Relaxed structures: Fd-3m La2Zr2O7(110) on Pnma La2TiO5(001)

1 cell of La2Zr2O7(110) on 2 of La2TiO5(001), with [1-10] along [010]; the film is strained by +2.8% and +2.0% in the plane and −1.5% along its normal. The learned potential PET-MAD placed the film on the substrate, for up to three pairs of terminations. DFT then relaxed up to 6 Å on each side of the interface, with the rest of the substrate held and the rest of the film rigid, and the same atoms of each slab alone.

The interface (52 La, 150 O, 16 Ti and 20 Zr atoms), relaxed in r2SCAN+rVV10:
238
Lattice="7.8388 0 0 0 10.9959 0 0 0 56" pbc="T T F"
O 2.942 2.511 7.015
O 6.861 2.511 7.015
La 0.976 3.834 7.239
La 4.895 3.834 7.239
O 2.947 8.784 7.582
O 6.867 8.784 7.582
O 2.945 5.235 7.878
O 6.864 5.235 7.878
Ti 0.974 8.959 8.01
Ti 4.893 8.959 8.01
O 0.979 10.551 8.717
O 4.898 10.551 8.717
La 2.939 1.129 8.919
La 6.858 1.129 8.919
O 0.978 2.503 9.145
O 4.897 2.503 9.145
O 0.983 7.912 9.445
O 4.902 7.912 9.445
La 2.944 6.413 9.746
La 6.863 6.413 9.746
O 0.984 5.174 10.532
O 4.904 5.174 10.532
O 2.937 2.94 10.833
O 6.856 2.94 10.833
Ti 0.994 3.421 10.816
Ti 4.913 3.421 10.816
O 2.939 10.926 11.083
O 6.859 10.926 11.083
La 0.98 9.537 11.507
La 4.899 9.537 11.507
O 2.94 8.006 11.821
O 6.86 8.006 11.821
O 0.98 3.003 12.605
O 4.899 3.003 12.605
La 2.939 1.494 12.91
La 6.859 1.494 12.91
O 0.98 0.092 13.378
O 4.899 0.092 13.378
O 0.98 8.112 13.631
O 4.899 8.112 13.631
Ti 2.939 7.625 13.669
Ti 6.859 7.625 13.669
O 2.939 5.906 14.148
O 6.859 5.906 14.148
La 0.98 4.445 14.656
La 4.899 4.445 14.656
O 2.939 3.089 14.818
O 6.859 3.089 14.818
O 2.939 8.587 15.299
O 6.859 8.587 15.299
La 0.98 9.943 15.462
La 4.899 9.943 15.462
O 2.939 0.408 15.97
O 6.859 0.408 15.97
Ti 2.939 2.127 16.448
Ti 6.859 2.127 16.448
O 0.98 2.614 16.487
O 4.899 2.614 16.487
O 0.98 5.59 16.74
O 4.899 5.59 16.74
La 2.939 6.992 17.207
La 6.859 6.992 17.207
O 0.98 8.501 17.513
O 4.899 8.501 17.513
O 2.939 2.495 18.294
O 6.859 2.495 18.294
La 0.98 4.004 18.599
La 4.899 4.004 18.599
O 2.939 5.406 19.067
O 6.859 5.406 19.067
O 2.939 8.382 19.32
O 6.859 8.382 19.32
Ti 0.98 8.868 19.358
Ti 4.899 8.868 19.358
O 0.98 10.588 19.837
O 4.899 10.588 19.837
La 2.939 1.053 20.345
La 6.859 1.053 20.345
O 0.98 2.409 20.507
O 4.899 2.409 20.507
O 0.98 7.906 20.988
O 4.899 7.906 20.988
La 2.939 6.551 21.151
La 6.859 6.551 21.151
O 0.98 5.09 21.658
O 4.899 5.09 21.658
Ti 0.98 3.371 22.137
Ti 4.899 3.371 22.137
O 2.939 2.884 22.176
O 6.859 2.884 22.176
O 2.939 10.904 22.429
O 6.859 10.904 22.429
La 0.98 9.502 22.896
La 4.899 9.502 22.896
O 2.939 7.993 23.202
O 6.859 7.993 23.202
O 0.981 3.034 23.985
O 4.9 3.025 23.988
La 2.932 1.479 24.298
La 6.869 1.478 24.298
O 4.899 0.141 24.747
O 0.979 0.09 24.801
O 0.981 7.873 24.934
Ti 6.938 7.648 25.039
Ti 3.001 7.653 25.041
O 4.89 8.092 24.99
O 3.013 5.983 25.767
O 6.819 5.982 25.772
La 4.909 4.399 26.049
La 0.989 4.507 26.005
O 2.902 3.048 26.273
O 6.911 3.048 26.273
O 2.879 8.779 26.511
O 6.913 8.781 26.509
La 4.899 9.977 26.918
La 0.979 10.056 27.098
O 2.995 0.47 27.656
O 6.806 0.47 27.658
Ti 2.925 2.207 27.957
Ti 6.881 2.207 27.958
O 4.906 2.738 27.988
O 0.985 2.528 28.095
O 0.986 5.498 28.08
O 4.904 5.397 28.161
La 2.956 7.055 28.331
La 6.837 7.054 28.329
O 4.899 8.327 28.539
O 0.978 8.341 28.677
O 3.096 2.828 29.77
O 6.714 2.828 29.771
Zr 4.905 4.088 29.772
La 0.985 4.223 30.036
O 3.249 5.577 30.33
O 6.561 5.577 30.33
O 4.903 3.525 31.811
La 2.892 1.263 31.926
La 6.927 1.258 31.926
O 0.988 2.72 31.931
O 0.991 10.764 31.908
O 4.908 0.131 31.999
O 0.987 5.905 31.978
Zr 3.006 6.578 32.106
Zr 6.809 6.579 32.105
O 4.907 7.373 32.14
O 2.554 8.192 33.287
O 7.263 8.193 33.285
O 3.215 5.319 33.585
O 6.598 5.319 33.585
La 4.904 9.519 33.61
Zr 0.989 9.616 33.644
Zr 4.908 3.919 33.778
La 0.987 3.962 33.82
O 3.323 2.608 34.043
O 6.491 2.607 34.041
O 2.606 10.883 34.114
O 7.213 10.884 34.113
Zr 2.948 1.286 35.645
Zr 6.867 1.284 35.646
O 0.988 2.149 35.642
O 4.905 4.923 35.645
O 0.988 5.436 35.645
La 2.947 6.785 35.646
La 6.867 6.782 35.646
O 4.908 8.132 35.646
O 0.989 8.645 35.646
O 4.908 0.422 35.65
O 3.292 2.668 37.204
O 6.522 2.67 37.2
O 2.601 10.899 37.203
O 7.213 10.899 37.202
La 0.988 4.034 37.523
Zr 4.906 4.034 37.525
Zr 0.99 9.533 37.525
La 4.907 9.532 37.525
O 3.291 5.403 37.844
O 6.52 5.402 37.847
O 2.601 8.166 37.847
O 7.217 8.162 37.846
La 2.947 1.284 39.404
La 6.867 1.287 39.403
O 0.989 2.634 39.403
O 4.909 3.146 39.403
O 0.989 5.92 39.408
Zr 2.948 6.782 39.403
Zr 6.867 6.784 39.403
O 4.907 7.647 39.399
O 0.986 10.421 39.402
O 4.907 10.934 39.403
O 3.294 5.401 40.959
O 6.521 5.401 40.96
O 2.602 8.168 40.958
O 7.212 8.166 40.961
La 0.988 4.034 41.282
Zr 4.909 4.035 41.282
Zr 0.987 9.532 41.282
La 4.907 9.532 41.281
O 3.298 2.664 41.604
O 6.52 2.668 41.605
O 2.601 10.9 41.604
O 7.21 10.901 41.601
O 4.908 0.422 43.165
Zr 2.948 1.286 43.16
Zr 6.867 1.284 43.16
O 0.988 2.149 43.157
O 4.905 4.923 43.16
O 0.988 5.436 43.16
La 2.947 6.785 43.161
La 6.867 6.782 43.161
O 4.908 8.132 43.161
O 0.989 8.645 43.161
O 3.274 2.684 44.696
O 6.538 2.683 44.695
O 2.581 10.911 44.688
O 7.223 10.89 44.671
Zr 4.903 3.928 44.935
La 0.967 3.925 44.953
La 4.936 9.513 45.222
Zr 0.978 9.632 45.196
O 6.553 5.344 45.284
O 3.276 5.357 45.282
O 2.55 8.189 45.544
O 7.266 8.177 45.552
O 4.904 0.106 46.809
O 4.909 3.148 46.829
Zr 3.046 6.606 46.785
Zr 6.787 6.566 46.81
O 4.918 7.447 46.786
La 2.914 1.27 46.937
O 0.985 10.771 46.928
La 6.865 1.322 47.003
O 1.006 2.859 46.953
O 1.001 5.952 47.011
O 3.327 5.421 48.423
O 6.377 5.393 48.405
Zr 4.94 3.85 48.645
La 1.237 4.213 48.725
O 3.133 2.796 48.938
O 6.504 2.641 48.982

The strained slab of Fd-3m La2Zr2O7(110) alone (20 La, 70 O and 20 Zr atoms), relaxed in r2SCAN+rVV10:
110
Lattice="7.8388 0 0 0 10.9959 0 0 0 33.6" pbc="T T F"
O 3.296 2.651 7.235
O 6.676 2.788 7.269
La 0.744 4.183 7.481
Zr 4.866 3.831 7.553
O 3.439 5.393 7.796
O 6.496 5.425 7.767
La 2.939 1.295 9.215
O 0.976 2.812 9.25
O 0.981 5.914 9.199
La 6.898 1.259 9.28
O 0.994 10.766 9.282
O 4.91 0.078 9.36
O 4.915 3.142 9.37
Zr 3.027 6.555 9.391
Zr 6.769 6.598 9.413
O 4.9 7.435 9.434
O 2.549 8.172 10.646
O 7.271 8.18 10.652
O 3.258 5.329 10.916
O 6.548 5.338 10.912
La 4.875 9.508 10.99
Zr 0.998 9.614 11.008
La 1.005 3.927 11.235
Zr 4.91 3.919 11.265
O 3.283 2.664 11.498
O 6.534 2.663 11.499
O 2.61 10.874 11.518
O 7.222 10.893 11.504
O 4.91 0.411 13.045
Zr 2.95 1.275 13.04
Zr 6.869 1.273 13.041
O 0.99 2.138 13.037
O 4.908 4.912 13.04
O 0.99 5.425 13.04
La 2.949 6.774 13.041
La 6.869 6.771 13.041
O 4.91 8.121 13.041
O 0.991 8.633 13.041
O 3.294 2.657 14.599
O 6.524 2.659 14.595
O 2.603 10.888 14.598
O 7.215 10.888 14.597
La 0.99 4.023 14.918
Zr 4.908 4.023 14.919
Zr 0.992 9.522 14.92
La 4.909 9.521 14.92
O 3.293 5.392 15.239
O 6.523 5.391 15.242
O 2.603 8.155 15.242
O 7.219 8.151 15.241
La 2.949 1.274 16.799
La 6.869 1.276 16.798
O 0.991 2.623 16.798
O 4.911 3.135 16.798
O 0.991 5.909 16.803
Zr 2.95 6.771 16.798
Zr 6.869 6.774 16.798
O 4.909 7.636 16.794
O 0.988 10.41 16.797
O 4.909 10.923 16.798
O 3.296 5.39 18.354
O 6.523 5.39 18.355
O 2.604 8.157 18.353
O 7.214 8.155 18.356
La 0.99 4.023 18.677
Zr 4.911 4.024 18.677
Zr 0.989 9.521 18.677
La 4.909 9.521 18.676
O 3.3 2.653 18.999
O 6.522 2.657 19
O 2.603 10.889 18.999
O 7.212 10.89 18.996
O 4.91 0.411 20.56
Zr 2.95 1.275 20.555
Zr 6.869 1.273 20.555
O 0.99 2.138 20.552
O 4.908 4.912 20.555
O 0.99 5.425 20.555
La 2.949 6.774 20.556
La 6.869 6.771 20.556
O 4.91 8.121 20.556
O 0.991 8.633 20.556
O 3.276 2.673 22.09
O 6.54 2.672 22.09
O 2.583 10.9 22.083
O 7.225 10.879 22.066
La 0.969 3.914 22.348
Zr 4.905 3.917 22.33
La 4.939 9.502 22.617
Zr 0.981 9.621 22.591
O 3.278 5.346 22.677
O 6.555 5.333 22.679
O 2.552 8.178 22.939
O 7.268 8.166 22.947
O 4.906 0.095 24.204
O 4.911 3.137 24.224
Zr 3.048 6.595 24.18
Zr 6.789 6.555 24.206
O 4.92 7.436 24.181
La 2.916 1.259 24.332
O 1.008 2.848 24.348
O 0.987 10.76 24.323
La 6.867 1.311 24.398
O 1.003 5.941 24.406
O 3.329 5.41 25.818
O 6.379 5.382 25.8
Zr 4.942 3.839 26.04
La 1.239 4.202 26.12
O 3.135 2.785 26.333
O 6.506 2.63 26.377

The interface (52 La, 150 O, 16 Ti and 20 Zr atoms), relaxed in r2SCAN+rVV10:
238
Lattice="7.8388 0 0 0 10.9959 0 0 0 56" pbc="T T F"
La 2.944 6.976 6.807
La 6.864 6.976 6.807
O 0.983 8.088 6.895
O 4.902 8.088 6.895
O 2.899 5.631 8.38
O 6.819 5.631 8.38
O 2.946 8.518 8.588
O 6.866 8.518 8.588
Ti 0.978 8.883 8.713
Ti 4.897 8.883 8.713
O 0.981 10.592 9.148
O 4.901 10.592 9.148
La 2.938 1.161 9.737
La 6.858 1.161 9.737
O 0.978 2.38 9.914
O 4.898 2.38 9.914
O 0.983 7.931 10.287
O 4.902 7.931 10.287
La 2.94 6.422 10.503
La 6.859 6.422 10.503
O 0.98 5.184 11.284
O 4.899 5.184 11.284
O 2.939 2.945 11.527
O 6.858 2.945 11.527
Ti 0.984 3.417 11.479
Ti 4.904 3.417 11.479
O 2.939 10.953 11.706
O 6.858 10.953 11.706
La 0.98 9.495 12.214
La 4.899 9.495 12.214
O 2.94 8.036 12.537
O 6.859 8.036 12.537
O 0.98 3.003 13.303
O 4.899 3.003 13.303
La 2.939 1.494 13.608
La 6.859 1.494 13.608
O 0.98 0.092 14.076
O 4.899 0.092 14.076
O 0.98 8.112 14.329
O 4.899 8.112 14.329
Ti 2.939 7.625 14.368
Ti 6.859 7.625 14.368
O 2.939 5.906 14.846
O 6.859 5.906 14.846
La 0.98 4.445 15.354
La 4.899 4.445 15.354
O 2.939 3.089 15.516
O 6.859 3.089 15.516
O 2.939 8.587 15.998
O 6.859 8.587 15.998
La 0.98 9.943 16.16
La 4.899 9.943 16.16
O 2.939 0.408 16.668
O 6.859 0.408 16.668
Ti 2.939 2.127 17.146
Ti 6.859 2.127 17.146
O 0.98 2.614 17.185
O 4.899 2.614 17.185
O 0.98 5.59 17.438
O 4.899 5.59 17.438
La 2.939 6.992 17.905
La 6.859 6.992 17.905
O 0.98 8.501 18.211
O 4.899 8.501 18.211
O 2.939 2.495 18.992
O 6.859 2.495 18.992
La 0.98 4.004 19.297
La 4.899 4.004 19.297
O 2.939 5.406 19.765
O 6.859 5.406 19.765
O 2.939 8.382 20.018
O 6.859 8.382 20.018
Ti 0.98 8.868 20.057
Ti 4.899 8.868 20.057
O 0.98 10.588 20.535
O 4.899 10.588 20.535
La 2.939 1.053 21.043
La 6.859 1.053 21.043
O 0.98 2.409 21.205
O 4.899 2.409 21.205
O 0.98 7.906 21.687
O 4.899 7.906 21.687
La 2.939 6.551 21.849
La 6.859 6.551 21.849
O 0.98 5.09 22.357
O 4.899 5.09 22.357
Ti 0.98 3.371 22.835
Ti 4.899 3.371 22.835
O 2.939 2.884 22.874
O 6.859 2.884 22.874
O 2.939 10.904 23.127
O 6.859 10.904 23.127
La 0.98 9.502 23.594
La 4.899 9.502 23.594
O 2.939 7.993 23.9
O 6.859 7.993 23.9
O 1.015 2.969 24.677
O 4.907 2.98 24.667
La 2.973 1.481 24.979
La 6.844 1.483 24.982
O 0.98 0.038 25.531
O 4.869 0.045 25.474
Ti 2.982 7.534 25.716
Ti 6.905 7.542 25.688
O 0.959 7.97 25.663
O 4.873 7.956 25.681
O 6.917 5.749 25.822
O 3.006 5.762 25.941
La 1.014 4.563 26.545
O 6.955 2.955 26.848
La 5.055 4.64 26.756
O 3.255 3.152 26.944
O 2.863 8.528 27.327
O 6.811 8.552 27.267
La 0.892 9.703 27.508
La 4.82 9.721 27.517
O 6.632 0.428 28.312
O 2.91 0.557 28.258
Ti 2.881 2.378 28.502
O 1.154 2.88 28.468
Ti 7.19 2.224 28.572
O 0.715 5.808 28.551
O 4.684 5.754 28.793
O 6.024 3.332 29.206
La 2.573 5.525 29.884
La 6.705 5.458 29.988
O 4.932 9.46 29.961
O 3.4 3.138 30.093
O 0.484 9.704 30.097
Zr 6.436 10.77 30.393
O 7.837 1.479 30.535
La 2.327 0.201 30.57
O 4.896 0.985 31.047
O 0.826 4.466 31.021
O 2.558 6.687 31.977
O 6.422 6.89 31.975
Zr 4.389 2.641 32.067
Zr 0.404 2.878 32.122
O 6.239 3.641 32.127
La 4.5 8.355 32.203
O 2.519 9.662 32.233
O 6.498 9.937 32.246
O 2.345 1.834 32.27
La 0.542 8.34 32.279
O 3.92 4.209 33.463
O 0.023 1.477 33.691
O 4.707 1.481 33.771
O 0.734 4.21 33.774
La 6.357 5.493 33.879
Zr 2.435 5.572 33.911
Zr 6.372 0.123 34.025
La 2.482 0.036 34.102
O 4.026 6.918 34.342
O 0.846 6.97 34.286
O 4.742 9.714 34.33
O 0.165 9.754 34.387
O 6.354 0.976 35.88
O 2.436 1.488 35.88
La 0.477 2.835 35.881
La 4.396 2.838 35.881
O 6.357 4.185 35.881
O 2.438 4.697 35.881
O 6.357 7.471 35.885
Zr 0.477 8.332 35.88
Zr 4.396 8.335 35.88
O 2.436 9.198 35.877
O 0.823 6.952 37.437
O 4.05 6.951 37.438
O 0.132 9.719 37.435
O 4.741 9.716 37.439
La 2.437 0.087 37.758
Zr 6.355 0.086 37.759
Zr 2.438 5.585 37.76
La 6.356 5.585 37.76
O 0.13 1.454 38.081
O 4.739 1.456 38.079
O 0.827 4.215 38.081
O 4.05 4.218 38.082
O 2.437 1.973 39.643
Zr 0.477 2.837 39.638
Zr 4.397 2.834 39.638
O 6.356 3.7 39.634
O 2.435 6.474 39.637
O 6.356 6.986 39.638
La 0.477 8.336 39.638
La 4.396 8.333 39.639
O 2.437 9.683 39.638
O 6.357 10.195 39.638
O 0.131 1.453 41.195
O 4.742 1.454 41.194
O 0.822 4.218 41.196
O 4.051 4.221 41.193
La 2.437 0.087 41.517
Zr 6.358 0.087 41.517
Zr 2.436 5.584 41.517
La 6.356 5.585 41.516
O 0.82 6.954 41.836
O 4.05 6.952 41.839
O 0.13 9.716 41.84
O 4.746 9.713 41.839
O 6.354 0.976 43.395
O 2.436 1.488 43.395
La 0.477 2.835 43.396
La 4.396 2.838 43.395
O 6.357 4.185 43.396
O 2.438 4.697 43.396
O 6.357 7.471 43.4
Zr 0.477 8.332 43.395
Zr 4.396 8.335 43.395
O 2.436 9.198 43.392
O 0.833 6.942 44.906
O 4.029 6.963 44.922
O 0.148 9.731 44.93
O 4.723 9.732 44.931
La 2.415 10.973 45.188
Zr 6.352 10.976 45.17
Zr 2.427 5.685 45.431
O 0.163 1.397 45.519
O 4.725 1.41 45.517
La 6.385 5.565 45.457
O 0.876 4.23 45.787
O 3.999 4.242 45.779
Zr 0.397 2.618 47.045
Zr 4.495 2.658 47.02
O 6.366 3.5 47.02
O 6.353 7.154 47.044
O 6.358 10.196 47.064
O 2.45 2.004 47.246
O 2.434 6.823 47.163
La 4.363 8.319 47.172
La 0.475 8.371 47.238
O 2.454 9.908 47.188
O 7.826 1.445 48.64
O 4.776 1.474 48.658
Zr 6.388 10.898 48.88
La 2.685 0.266 48.96
O 0.114 9.689 49.217
O 4.582 9.844 49.173
